Crystal record: Sr2PdO4 (Cmmm)

Sr2PdO4 was derived from Mg2PdO4 (Cmmm; itself a constructed crystal) by replacing Mg by Sr.

Our DFT code relaxed the cell in HSE06, with our DFT code's soft PAW datasets, plane waves to 420 eV, Gaussian smearing of 0.02 eV. That geometry also served for rSCAN (Quantum ESPRESSO). A copy was also relaxed with r2SCAN (our DFT code) and the machine-learned potential SevenNet-l3i5.

Computing times, on virtual CPUs of a shared AMD EPYC server
Method | k-points | One run
HSE06 (our DFT code) | 5×5×8 | 51 s on 2 CPUs
HSE06 (VASP) | 3×3×5 | not given
r2SCAN (our DFT code) | 5×5×8 | 30 s on 1 CPU
rSCAN (Quantum ESPRESSO) | 5×5×8 | not given
M06-SX (VASP) | 3×3×5 | not given
SevenNet-l3i5 | n/a | under 1 s on 1 CPU
PBEsol+DMFT (w2dynamics) | 10×6×6 | not given
One run is the wall time to compute the 7-atom cell from scratch, at fixed geometry with those k-points, plus any analysis of its bands, orbitals and charges, which differs between methods. Semilocal runs correct the energies, forces and stresses of HSE06 (VASP) for a coarse k-mesh, and a single run's time leaves them out. DMFT's k-points and times are for primitive cells, which can have fewer atoms, and one run covers its bands and all the iterations of its loop.

The crystal is orthorhombic (Cmmm). Its primitive cell in POSCAR format:
Sr2PdO4
1.0
3.6768 -4.7923 0
3.6768 4.7923 0
0 0 3.2764
O Sr Pd
4 2 1
Direct
0.33 0.33 0
0.67 0.67 0
0.7129 0.2871 0.5
0.2871 0.7129 0.5
0 0.5 0
0.5 0 0
0.5 0.5 0.5

Sr has 6 O at 2.47 to 2.49 Å; Pd has 6 O at 2.04 to 2.06 Å.

At 0 K, PBEsol in our DFT code finds no imaginary vibration at the zone centre, though r2SCAN finds a vibration that is very soft or unstable.

Band gap (eV): HSE06 gives 2.45, r2SCAN gives 0.98, rSCAN gives 0.94
Formation energy (eV/atom): HSE06 gives −1.789, r2SCAN gives −1.976, SevenNet-l3i5 gives −1.769
Volume per atom (Å³): HSE06 gives 16.49, r2SCAN gives 16.70, SevenNet-l3i5 gives 17.31
Bulk modulus (GPa): SevenNet-l3i5 gives 84
Harmonic-mean electron mass (m_e): r2SCAN gives 1.875
Shear modulus (GPa): SevenNet-l3i5 gives 41
Debye temperature from elasticity (K): SevenNet-l3i5 gives 380
Highest TO phonon at Γ (cm⁻¹): r2SCAN gives 504, SevenNet-l3i5 gives 477

In HSE06 the gap is indirect. Dynamical mean-field theory (PBEsol+DMFT in w2dynamics; U = 5.2 eV and J = 0.7 eV on Pd d; a static U of 8 eV on O p) describes the paramagnet at 600 K. Such results depend on U and J, and a gap is typically 0.6 eV off. The paramagnet is an insulator, whose states are 47% Pd d just below the gap and 54% just above. It has a gap of about 1.6 eV and no large unscreened d moment.